Relaxed structures from a DFT study of a vacancy of O next to a vacancy of O in GeO2 (P3121)

They can include metastable forms, forms that only their symmetry keeps from distorting, and reference structures, such as a clean host or a free molecule. Many lattices were held, and may come from another functional. Learned potentials proposed many of the starting structures, and made any amorphous part.

A supercell with the defect (42 Ge and 82 O atoms, charge -1, net moment 1 μB), relaxed in HSE06:
124
Lattice="-2.4936 4.3191 -11.3491 12.4682 -4.3191 0 -9.9746 -8.6383 0" pbc="T T T"
Ge -3.629 -6.274 -11.338
Ge 1.335 -6.279 -11.327
Ge -1.123 -1.98 -11.324
Ge 1.396 2.381 -11.34
O 8.174 -0.426 -10.885
O 0.673 -4.773 -10.78
O -9.212 -4.733 -10.809
O -4.225 -4.729 -10.808
O -6.739 -0.421 -10.839
O -1.729 -0.421 -10.839
O 3.313 -0.416 -10.817
O -3.789 -7.362 -9.991
O 1.201 -7.37 -9.978
O -6.24 -3.008 -9.983
O 3.726 -3.022 -9.98
O -3.764 1.304 -10.011
O 1.297 1.304 -9.976
O -1.271 -3.017 -9.937
Ge -10.229 -4.33 -9.451
Ge 4.745 -4.33 -9.462
Ge -2.731 0.015 -9.485
Ge 7.252 0.001 -9.46
Ge -0.313 -4.376 -9.385
Ge -5.232 -4.315 -9.446
Ge 2.331 0.014 -9.441
O -3.754 -1.294 -8.968
O 6.211 -1.314 -8.964
O -1.246 2.974 -8.951
O -6.257 -5.61 -8.922
O 3.712 -5.625 -8.939
O 1.28 -1.275 -8.934
O -1.368 -5.605 -8.808
O -1.694 -8.251 -8.134
O -9.252 -3.904 -8.071
O -4.264 -3.878 -8.058
O 0.749 -3.897 -8.079
O 5.739 -3.911 -8.093
O -1.753 0.401 -8.093
O 3.309 0.435 -8.062
Ge 3.844 -6.685 -7.561
Ge 1.376 -2.364 -7.578
Ge 6.357 -2.366 -7.586
Ge -3.619 -2.336 -7.585
Ge -1.121 1.932 -7.563
Ge -6.056 -6.656 -7.526
Ge -1.382 -6.67 -7.337
O -6.979 -2.584 -7.06
O 7.994 -2.61 -7.056
O 0.376 -6.902 -6.99
O -4.435 -6.779 -6.982
O -1.99 -2.61 -7.037
O 3.011 -2.599 -7.039
O 0.518 1.7 -7.041
O 0.52 -10.385 -6.19
O -6.981 -6.002 -6.192
O 2.969 -6.04 -6.202
O -4.475 -1.704 -6.211
O 0.514 -1.7 -6.211
O 5.51 -1.726 -6.202
Ge -8.609 -6.267 -5.67
Ge 1.321 -6.279 -5.69
Ge 6.36 -6.313 -5.662
Ge -3.448 -5.969 -5.676
Ge 8.846 -1.955 -5.683
Ge -1.119 -1.942 -5.68
Ge 3.872 -1.947 -5.672
O 3.209 -9.059 -5.156
O -1.708 -9.047 -5.164
O 0.748 -4.719 -5.154
O -1.741 -0.411 -5.155
O 5.746 -4.77 -5.139
O 3.258 -0.412 -5.14
O -3.659 -7.234 -4.375
O -6.167 -3.123 -4.362
O -8.755 -7.348 -4.31
O 1.237 -7.308 -4.275
O -1.261 -3.022 -4.315
O 3.735 -3.023 -4.307
O 8.697 -3.029 -4.316
Ge -5.095 -4.535 -4.019
Ge -2.737 -8.574 -3.832
Ge 2.239 -8.632 -3.775
Ge -0.213 -4.299 -3.769
Ge 4.759 -4.324 -3.778
Ge 9.718 -4.33 -3.785
Ge 2.261 0.008 -3.773
O 1.211 -9.932 -3.252
O -1.221 -5.629 -3.286
O 8.707 -5.644 -3.288
O 1.243 -1.313 -3.271
O 6.217 -1.252 -3.3
O -6.319 -5.592 -3.236
O 3.732 -5.617 -3.244
O -4.189 -4.001 -2.537
O -6.759 -8.221 -2.38
O -1.74 -8.223 -2.432
O 3.231 -8.23 -2.399
O 0.769 -3.895 -2.395
O 5.748 -3.864 -2.419
O 10.717 -3.904 -2.421
Ge -3.637 -2.473 -1.972
Ge 1.352 -11.007 -1.887
Ge -6.152 -6.654 -1.891
Ge -1.123 -6.693 -1.902
Ge 3.86 -6.697 -1.882
Ge 1.377 -2.35 -1.877
Ge 6.365 -2.314 -1.928
O 2.993 -11.24 -1.371
O -4.514 -6.943 -1.364
O 5.497 -6.916 -1.367
O -1.98 -2.634 -1.426
O 7.999 -2.56 -1.392
O 0.506 -6.937 -1.349
O 3.011 -2.594 -1.348
O 8.012 -6.125 -0.573
O 0.508 -10.365 -0.503
O -4.46 -10.316 -0.543
O 3.005 -6.055 -0.506
O -6.996 -6.041 -0.485
O -1.997 -6.028 -0.549
O 0.489 -1.702 -0.528
Ge -3.635 -6.278 -0.023
Ge 6.382 -6.285 -0.01
Ge -1.167 -1.954 -0.047
